Relaxed structures from a DFT study of CH3N adsorbed on Mo(110)

They can include metastable forms and reference structures, such as a clean host or a free molecule. Learned potentials proposed many of the starting structures, and made any amorphous part.

A slab (CH3Mo64N), relaxed in rev-vdW-DF2 with the first 32 atoms held:
69
Lattice="10.9074 0 0 -3.6358 10.2836 0 0 0 22.5" pbc="T T F"
Mo 0 0 6
Mo 2.727 0 6
Mo 5.454 0 6
Mo 8.181 0 6
Mo -0.909 2.571 6
Mo 1.818 2.571 6
Mo 4.545 2.571 6
Mo 7.272 2.571 6
Mo -1.818 5.142 6
Mo 0.909 5.142 6
Mo 3.636 5.142 6
Mo 6.363 5.142 6
Mo -2.727 7.713 6
Mo 0 7.713 6
Mo 2.727 7.713 6
Mo 5.454 7.713 6
Mo 0.909 1.285 8.226
Mo 3.636 1.285 8.226
Mo 6.363 1.285 8.226
Mo 9.089 1.285 8.226
Mo 0 3.856 8.226
Mo 2.727 3.856 8.226
Mo 5.454 3.856 8.226
Mo 8.181 3.856 8.226
Mo -0.909 6.427 8.226
Mo 1.818 6.427 8.226
Mo 4.545 6.427 8.226
Mo 7.272 6.427 8.226
Mo -1.818 8.998 8.226
Mo 0.909 8.998 8.226
Mo 3.636 8.998 8.226
Mo 6.363 8.998 8.226
Mo 4.566 2.579 10.434
Mo 8.18 7.689 10.434
Mo 2.724 0.002 10.482
Mo 5.453 0.009 10.473
Mo 8.181 0.001 10.461
Mo 1.829 2.57 10.475
Mo 7.276 2.573 10.459
Mo 9.995 2.573 10.453
Mo 0.908 5.141 10.461
Mo 3.637 5.143 10.463
Mo 6.363 5.141 10.463
Mo 9.089 5.137 10.459
Mo -0.009 7.71 10.472
Mo 2.725 7.714 10.456
Mo 5.453 7.712 10.463
Mo -3.631 10.274 10.474
Mo 0.85 1.329 12.641
Mo 6.33 1.279 12.606
Mo 9.093 1.283 12.601
Mo 5.45 3.827 12.595
Mo 0.004 3.855 12.6
Mo 2.736 3.857 12.585
Mo 8.187 3.852 12.597
Mo 1.815 6.422 12.613
Mo 4.55 6.423 12.59
Mo 7.298 6.441 12.595
Mo -0.914 6.46 12.606
Mo 1.008 8.928 12.602
Mo 3.64 9.003 12.613
Mo 6.365 8.989 12.585
Mo 3.634 1.269 12.67
Mo -1.804 9.006 12.669
N 2.232 0.348 13.912
C 2.258 0.332 15.381
H 2.438 1.346 15.775
H -0.579 9.952 15.751
H -2.341 10.255 15.778

A slab (CH3Mo64N), relaxed in rev-vdW-DF2 with the first 32 atoms held:
69
Lattice="10.9074 0 0 -3.6358 10.2836 0 0 0 22.5" pbc="T T F"
Mo 0 0 6
Mo 2.727 0 6
Mo 5.454 0 6
Mo 8.181 0 6
Mo -0.909 2.571 6
Mo 1.818 2.571 6
Mo 4.545 2.571 6
Mo 7.272 2.571 6
Mo -1.818 5.142 6
Mo 0.909 5.142 6
Mo 3.636 5.142 6
Mo 6.363 5.142 6
Mo -2.727 7.713 6
Mo 0 7.713 6
Mo 2.727 7.713 6
Mo 5.454 7.713 6
Mo 0.909 1.285 8.226
Mo 3.636 1.285 8.226
Mo 6.363 1.285 8.226
Mo 9.089 1.285 8.226
Mo 0 3.856 8.226
Mo 2.727 3.856 8.226
Mo 5.454 3.856 8.226
Mo 8.181 3.856 8.226
Mo -0.909 6.427 8.226
Mo 1.818 6.427 8.226
Mo 4.545 6.427 8.226
Mo 7.272 6.427 8.226
Mo -1.818 8.998 8.226
Mo 0.909 8.998 8.226
Mo 3.636 8.998 8.226
Mo 6.363 8.998 8.226
Mo 9.974 2.537 10.419
Mo 0.909 5.142 10.446
Mo 2.75 7.745 10.423
Mo 2.727 0.001 10.464
Mo 5.449 0.012 10.463
Mo 8.18 -0.001 10.457
Mo 1.802 2.576 10.477
Mo 4.527 2.584 10.474
Mo 7.26 2.572 10.462
Mo -1.808 5.129 10.477
Mo 6.363 5.142 10.464
Mo 3.625 5.155 10.478
Mo -2.708 7.7 10.474
Mo 0.016 7.707 10.478
Mo 5.466 7.713 10.463
Mo -3.631 10.273 10.462
Mo 0.913 1.273 12.604
Mo 3.615 1.313 12.6
Mo 6.357 1.29 12.603
Mo 9.09 1.286 12.589
Mo -0.068 3.76 12.628
Mo 2.668 3.903 12.649
Mo 5.426 3.869 12.599
Mo 8.167 3.856 12.603
Mo -0.845 6.387 12.649
Mo 4.561 6.43 12.603
Mo 7.304 6.417 12.599
Mo 1.889 6.528 12.634
Mo -1.797 8.976 12.599
Mo 0.906 9.015 12.603
Mo 3.637 9 12.592
Mo 6.369 8.995 12.603
N 0.906 5.141 13.819
C 0.932 5.179 15.297
H 1.371 4.25 15.698
H -0.089 5.28 15.697
H 1.533 6.031 15.655
